Relaxed structures from a DFT study of SiH3Cl adsorbed on fluorinated monoclinic HfO2(-111), with 18.3 F per nm²

They can include metastable forms and reference structures, such as a clean host or a free molecule. Learned potentials proposed many of the starting structures, and made any amorphous part.

A slab (ClF48H3Hf36O48Si), relaxed in r2SCAN+rVV10 with the first 48 atoms held:
137
Lattice="11.8704 0 0 -4.9449 11.0328 0 0 0 28" pbc="T T F"
F 9.338 1.95 5.002
F 3.736 5.632 5
F -1.868 9.308 5
F 6.496 1.331 5.55
F 0.893 5.012 5.549
F 7.156 8.689 5.55
F 2.478 2.905 5.79
F 8.741 6.584 5.793
F 3.136 10.257 5.793
F -0.059 2.375 5.91
F 6.208 6.051 5.912
F 0.603 9.726 5.913
F 7.902 3.656 6.112
F 2.297 7.333 6.113
F -3.308 11.009 6.113
F 10.588 0.273 6.436
F 4.982 3.952 6.436
F -0.624 7.63 6.437
O 4.238 0.622 6.831
Hf 9.644 2.478 6.787
O -1.368 4.301 6.831
Hf 4.039 6.155 6.787
O 4.898 7.978 6.832
Hf -1.566 9.832 6.787
Hf 6.326 0.195 7.047
Hf 0.721 3.875 7.045
Hf 6.986 7.552 7.046
Hf 3.796 2.488 7.232
Hf -1.809 6.166 7.234
Hf 4.457 9.844 7.234
F 8.348 0.873 7.5
F 2.743 4.551 7.499
F -2.862 8.229 7.502
Hf 0.484 0.349 7.714
Hf 6.749 4.027 7.713
Hf 1.143 7.705 7.713
F 1.806 2.053 7.871
O 5.873 2.157 7.941
F 8.072 5.729 7.873
O 0.267 5.835 7.941
F 2.467 9.407 7.875
O 6.533 9.512 7.942
O -0.677 2.062 8.205
O 5.588 5.74 8.205
O -0.017 9.419 8.206
O 8.494 3.226 8.455
O 2.889 6.904 8.455
O -2.716 10.583 8.455
O 3.811 2.91 9.169
O -1.793 6.594 9.168
O 4.473 10.267 9.18
O 6.606 0.204 9.49
O 0.996 3.878 9.474
O 7.259 7.563 9.48
O 0.21 0.25 9.818
O 6.477 3.925 9.816
O 0.871 7.607 9.814
Hf 5.503 1.973 10.091
Hf -0.101 5.648 10.086
Hf 6.16 9.33 10.1
O 4.21 0.42 10.27
Hf -0.293 2.312 10.296
O -1.397 4.097 10.255
Hf 5.971 5.99 10.294
O 4.87 7.776 10.277
Hf 0.371 9.667 10.301
O 9.631 1.684 10.538
Hf 8.532 3.473 10.51
O 4.024 5.361 10.527
Hf 2.922 7.146 10.512
O -1.577 9.04 10.538
Hf -2.679 10.826 10.513
Hf 8.349 0.125 10.731
Hf 2.738 3.81 10.712
Hf -2.864 7.484 10.709
O 1.762 1.852 10.985
O 8.021 5.532 10.977
O 2.425 9.2 10.99
O 7.247 1.901 11.348
O 1.635 5.579 11.327
O -3.962 9.259 11.337
O 4.431 2.871 11.632
O -1.174 6.533 11.633
O 5.089 10.215 11.668
O -0.255 2.581 12.346
O 5.994 6.218 12.35
O 0.408 9.92 12.351
O 2.639 0.045 12.612
O 8.918 3.747 12.595
O 3.297 7.38 12.608
O -3.234 7.291 12.842
F 0.162 0.075 12.915
O 2.366 3.628 12.852
F 6.435 3.727 12.94
F 0.824 7.405 12.934
O 3.025 10.961 12.868
Hf 1.488 1.767 13.079
Hf 7.752 5.44 13.08
Hf 2.15 9.106 13.088
F 5.472 1.234 13.303
F -0.111 4.9 13.322
F 6.17 8.55 13.302
Hf 4.436 3.29 13.575
Hf -1.164 6.954 13.571
Hf 5.118 10.64 13.614
Hf 7.517 1.902 13.716
Hf -3.666 9.257 13.73
Hf 1.919 5.588 13.756
O 9.602 1.486 13.892
O -1.576 8.829 13.927
Hf -1.417 3.308 14.029
O 4.002 5.159 13.976
Hf 4.858 6.981 14.034
Hf -0.743 10.661 14.043
F 3.236 1.833 14.379
F -2.36 5.499 14.383
F 3.93 9.146 14.354
F 0.32 2.099 14.686
F 6.606 5.807 14.69
F 0.997 9.47 14.694
F 8.317 3.364 14.895
F 2.706 7.069 14.915
F -2.841 10.711 14.921
F 5.741 2.896 15.022
F 0.165 6.551 15.016
F 6.571 10.162 14.957
F 7.264 0.774 15.206
F 1.745 4.433 15.246
F 8.088 8.085 15.223
F 4.522 0.154 15.827
F -1.102 3.803 15.823
F 5.185 7.514 15.819
Cl 9.508 0.134 16.834
H 0.467 0.589 17.275
H 6.655 9.315 17.636
Si 6.346 10.742 17.83
H 11.028 0.024 19.248

A slab (ClF48H3Hf36O48Si), relaxed in r2SCAN+rVV10 with the first 48 atoms held:
137
Lattice="11.8704 0 0 -4.9449 11.0328 0 0 0 28" pbc="T T F"
F 9.338 1.95 5.002
F 3.736 5.632 5
F -1.868 9.308 5
F 6.496 1.331 5.55
F 0.893 5.012 5.549
F 7.156 8.689 5.55
F 2.478 2.905 5.79
F 8.741 6.584 5.793
F 3.136 10.257 5.793
F -0.059 2.375 5.91
F 6.208 6.051 5.912
F 0.603 9.726 5.913
F 7.902 3.656 6.112
F 2.297 7.333 6.113
F -3.308 11.009 6.113
F 10.588 0.273 6.436
F 4.982 3.952 6.436
F -0.624 7.63 6.437
O 4.238 0.622 6.831
Hf 9.644 2.478 6.787
O -1.368 4.301 6.831
Hf 4.039 6.155 6.787
O 4.898 7.978 6.832
Hf -1.566 9.832 6.787
Hf 6.326 0.195 7.047
Hf 0.721 3.875 7.045
Hf 6.986 7.552 7.046
Hf 3.796 2.488 7.232
Hf -1.809 6.166 7.234
Hf 4.457 9.844 7.234
F 8.348 0.873 7.5
F 2.743 4.551 7.499
F -2.862 8.229 7.502
Hf 0.484 0.349 7.714
Hf 6.749 4.027 7.713
Hf 1.143 7.705 7.713
F 1.806 2.053 7.871
O 5.873 2.157 7.941
F 8.072 5.729 7.873
O 0.267 5.835 7.941
F 2.467 9.407 7.875
O 6.533 9.512 7.942
O -0.677 2.062 8.205
O 5.588 5.74 8.205
O -0.017 9.419 8.206
O 8.494 3.226 8.455
O 2.889 6.904 8.455
O -2.716 10.583 8.455
O 3.811 2.913 9.179
O -1.792 6.588 9.171
O 4.472 10.273 9.169
O 6.598 0.207 9.481
O 1.004 3.882 9.491
O 7.26 7.555 9.473
O 0.211 0.253 9.815
O 6.475 3.929 9.817
O 0.873 7.602 9.816
Hf 5.501 1.975 10.101
Hf -0.102 5.65 10.092
Hf 6.163 9.327 10.086
O 4.21 0.42 10.279
Hf -0.289 2.313 10.298
O -1.394 4.098 10.265
Hf 5.974 5.989 10.295
O 4.868 7.775 10.258
Hf 0.368 9.668 10.295
O 9.635 1.686 10.538
Hf 8.53 3.471 10.514
O 4.026 5.362 10.539
Hf 2.927 7.15 10.508
O -1.58 9.037 10.527
Hf -2.682 10.82 10.511
Hf 8.345 0.133 10.713
Hf 2.748 3.802 10.734
Hf -2.867 7.485 10.712
O 1.768 1.845 10.99
O 8.028 5.53 10.983
O 2.418 9.21 10.982
O 7.249 1.906 11.334
O -3.972 9.254 11.325
O 1.644 5.577 11.351
O -1.173 6.544 11.635
O 5.09 10.213 11.634
O 4.429 2.858 11.67
O -0.253 2.566 12.349
O 6.014 6.26 12.344
O 0.39 9.898 12.35
O 2.626 0.007 12.605
O 8.914 3.732 12.609
O 3.305 7.414 12.599
O 3.031 10.972 12.849
F 0.159 0.054 12.934
O 2.367 3.609 12.882
F 6.432 3.75 12.924
O -3.236 7.307 12.851
F 0.83 7.407 12.94
Hf 1.49 1.748 13.078
Hf 7.758 5.446 13.08
Hf 2.147 9.119 13.082
F 5.521 1.196 13.309
F -0.116 4.911 13.317
F 6.158 8.582 13.318
Hf 4.467 3.288 13.621
Hf -1.167 6.969 13.579
Hf 5.1 10.637 13.573
Hf 1.924 5.59 13.709
Hf -3.683 9.27 13.75
Hf 7.54 1.899 13.761
O 9.635 1.479 13.938
O 4.006 5.172 13.894
Hf -1.402 3.31 14.04
Hf 4.856 6.994 14.024
O -1.602 8.837 13.98
Hf -0.748 10.658 14.032
F 3.281 1.761 14.316
F -2.364 5.512 14.38
F 3.912 9.171 14.377
F 0.354 2.131 14.692
F 6.591 5.786 14.683
F 1.001 9.492 14.691
F 8.371 3.367 14.921
F 2.71 7.051 14.896
F -2.905 10.751 14.915
F 5.902 2.814 14.978
F 0.137 6.583 15.026
F 6.425 10.232 15.017
F 7.431 0.722 15.242
F 1.693 4.488 15.24
F 8.008 8.117 15.24
F 4.512 0.164 15.818
F -1.067 3.839 15.821
F 5.154 7.468 15.827
H 3.92 3.637 15.91
H 2.251 2.314 17.031
Si 3.311 3.316 17.238
H 2.834 4.581 17.821
Cl 4.816 2.543 18.369

A slab (ClF48H3Hf36O48Si), relaxed in r2SCAN+rVV10 with the first 48 atoms held:
137
Lattice="11.8704 0 0 -4.9449 11.0328 0 0 0 28" pbc="T T F"
F 9.338 1.95 5.002
F 3.736 5.632 5
F -1.868 9.308 5
F 6.496 1.331 5.55
F 0.893 5.012 5.549
F 7.156 8.689 5.55
F 2.478 2.905 5.79
F 8.741 6.584 5.793
F 3.136 10.257 5.793
F -0.059 2.375 5.91
F 6.208 6.051 5.912
F 0.603 9.726 5.913
F 7.902 3.656 6.112
F 2.297 7.333 6.113
F -3.308 11.009 6.113
F 10.588 0.273 6.436
F 4.982 3.952 6.436
F -0.624 7.63 6.437
O 4.238 0.622 6.831
Hf 9.644 2.478 6.787
O -1.368 4.301 6.831
Hf 4.039 6.155 6.787
O 4.898 7.978 6.832
Hf -1.566 9.832 6.787
Hf 6.326 0.195 7.047
Hf 0.721 3.875 7.045
Hf 6.986 7.552 7.046
Hf 3.796 2.488 7.232
Hf -1.809 6.166 7.234
Hf 4.457 9.844 7.234
F 8.348 0.873 7.5
F 2.743 4.551 7.499
F -2.862 8.229 7.502
Hf 0.484 0.349 7.714
Hf 6.749 4.027 7.713
Hf 1.143 7.705 7.713
F 1.806 2.053 7.871
O 5.873 2.157 7.941
F 8.072 5.729 7.873
O 0.267 5.835 7.941
F 2.467 9.407 7.875
O 6.533 9.512 7.942
O -0.677 2.062 8.205
O 5.588 5.74 8.205
O -0.017 9.419 8.206
O 8.494 3.226 8.455
O 2.889 6.904 8.455
O -2.716 10.583 8.455
O 3.811 2.911 9.169
O -1.793 6.593 9.169
O 4.473 10.267 9.178
O 6.606 0.205 9.489
O 0.995 3.879 9.475
O 7.259 7.561 9.48
O 0.21 0.251 9.817
O 6.477 3.925 9.816
O 0.871 7.607 9.815
Hf 5.501 1.973 10.091
Hf -0.101 5.649 10.087
Hf 6.162 9.329 10.098
O 4.21 0.42 10.267
Hf -0.293 2.312 10.297
O -1.397 4.098 10.259
Hf 5.972 5.989 10.295
O 4.871 7.775 10.275
Hf 0.37 9.668 10.299
O 9.631 1.684 10.538
Hf 8.532 3.473 10.509
O 4.024 5.361 10.528
Hf 2.923 7.146 10.511
O -1.577 9.041 10.538
Hf -2.68 10.827 10.514
Hf 8.349 0.125 10.728
Hf 2.738 3.809 10.713
Hf -2.865 7.486 10.712
O 1.76 1.853 10.985
O 8.023 5.53 10.98
O 2.424 9.201 10.989
O 7.247 1.901 11.349
O 1.636 5.58 11.329
O -3.962 9.259 11.335
O 4.431 2.871 11.634
O -1.174 6.535 11.634
O 5.09 10.213 11.664
O -0.257 2.579 12.347
O 5.993 6.215 12.349
O 0.407 9.921 12.35
O 2.647 0.053 12.608
O 8.911 3.734 12.601
O 3.301 7.387 12.608
O -3.237 7.292 12.844
F 0.166 0.074 12.91
O 2.365 3.628 12.854
F 6.434 3.725 12.944
F 0.823 7.406 12.934
O 3.028 10.963 12.864
Hf 1.488 1.766 13.081
Hf 7.75 5.439 13.08
Hf 2.151 9.107 13.085
F 5.476 1.235 13.306
F -0.113 4.901 13.322
F 6.165 8.546 13.302
Hf 4.436 3.289 13.578
Hf -1.166 6.956 13.572
Hf 5.123 10.637 13.608
Hf 7.525 1.904 13.708
Hf -3.674 9.254 13.748
Hf 1.915 5.586 13.755
O 9.606 1.48 13.906
O -1.581 8.831 13.931
Hf -1.416 3.305 14.033
O 3.998 5.159 13.976
Hf 4.855 6.979 14.036
Hf -0.745 10.662 14.038
F 3.239 1.833 14.382
F -2.362 5.496 14.379
F 3.926 9.158 14.363
F 0.321 2.102 14.687
F 6.603 5.81 14.69
F 0.993 9.465 14.689
F 8.318 3.358 14.902
F 2.699 7.074 14.911
F -2.842 10.718 14.916
F 5.739 2.896 15.026
F 0.16 6.553 15.017
F 6.564 10.166 14.955
F 7.268 0.768 15.202
F 1.742 4.436 15.247
F 8.082 8.075 15.23
F 4.533 0.15 15.824
F -1.097 3.816 15.821
F 5.164 7.505 15.826
Cl 9.675 0.163 16.929
H 2.461 9.4 16.905
Si 2.989 10.45 17.794
H 6.988 0.532 17.972
H 3.401 9.882 19.093
